Relaxed crystal structures

Na3PaTe4 (Cmmm), relaxed in r2SCAN+rVV10:
{"group": "Cmmm", "cell": {"a": 8.983, "b": 12.468, "c": 4.495}, "sites": [["Na", "2a", 0, 0, 0], ["Na", "4f", 0.25, 0.25, 0.5], ["Pa", "2b", 0.5, 0, 0], ["Te", "4h", 0.2679, 0, 0.5], ["Te", "4i", 0, 0.2651, 0]]}

KNaTe2 (P63/mmc), relaxed in r2SCAN+rVV10:
{"group": "P6_3/mmc", "cell": {"a": 5.176, "c": 12.766}, "sites": [["K", "2a", 0, 0, 0], ["Na", "2c", "1/3", "2/3", 0.25], ["Te", "4f", "1/3", "2/3", 0.6406]]}

NaAuTe (Cmcm), relaxed in r2SCAN+rVV10:
{"group": "Cmcm", "cell": {"a": 6.135, "b": 7.683, "c": 7.162}, "sites": [["Na", "4c", 0, 0.6651, 0.25], ["Au", "4a", 0, 0, 0], ["Te", "4c", 0, 0.2451, 0.25]]}

NaAuTe (Cmcm), relaxed in r2SCAN:
{"group": "Cmcm", "cell": {"a": 6.197, "b": 7.667, "c": 7.472}, "sites": [["Na", "4c", 0, 0.3345, 0.25], ["Au", "4a", 0, 0, 0], ["Te", "4c", 0, 0.7641, 0.25]]}

NaAuTe (Cmme), relaxed in r2SCAN:
{"group": "Cmme", "cell": {"a": 8.046, "b": 9.368, "c": 4.925}, "sites": [["Na", "4a", 0.25, 0, 0], ["Au", "4f", 0.25, 0.25, 0.5], ["Te", "4g", 0, 0.25, 0.166]]}

NaAuTe (Cmme), relaxed in r2SCAN+rVV10:
{"group": "Cmme", "cell": {"a": 8.061, "b": 9.26, "c": 4.783}, "sites": [["Na", "4a", 0.25, 0, 0], ["Au", "4f", 0.25, 0.25, 0.5], ["Te", "4g", 0, 0.25, 0.1578]]}

NaAuTe (Pnma), relaxed in r2SCAN:
{"group": "Pnma", "cell": {"a": 9.491, "b": 7.377, "c": 5.042}, "sites": [["Na", "4c", 0.2981, 0.25, 0.8422], ["Au", "4a", 0, 0, 0], ["Te", "4c", 0.0838, 0.25, 0.3275]]}

NaAuTe (Pnma), relaxed in r2SCAN+rVV10:
{"group": "Pnma", "cell": {"a": 9.467, "b": 6.797, "c": 5.161}, "sites": [["Na", "4c", 0.3089, 0.25, 0.8616], ["Au", "4a", 0, 0, 0], ["Te", "4c", 0.1031, 0.25, 0.3328]]}

NaAuTe (P21/m), relaxed in r2SCAN:
{"group": "P2_1/m", "cell": {"a": 4.78, "b": 7.682, "c": 4.958, "beta": 99.37}, "sites": [["Na", "2e", 0.4283, 0.25, 0.7537], ["Au", "2a", 0, 0, 0], ["Te", "2e", 0.871, 0.25, 0.3109]]}

NaAuTe (P21/m), relaxed in r2SCAN+rVV10:
{"group": "P2_1/m", "cell": {"a": 4.754, "b": 7.245, "c": 5.044, "beta": 101.41}, "sites": [["Na", "2e", 0.4127, 0.25, 0.7371], ["Au", "2a", 0, 0, 0], ["Te", "2e", 0.8372, 0.25, 0.3064]]}

NaAuTe (Pnma), relaxed in r2SCAN:
{"group": "Pnma", "cell": {"a": 11.081, "b": 5.938, "c": 5.503}, "sites": [["Na", "4c", 0.1108, 0.25, 0.4746], ["Au", "4a", 0, 0, 0], ["Te", "4c", 0.3538, 0.25, 0.7637]]}
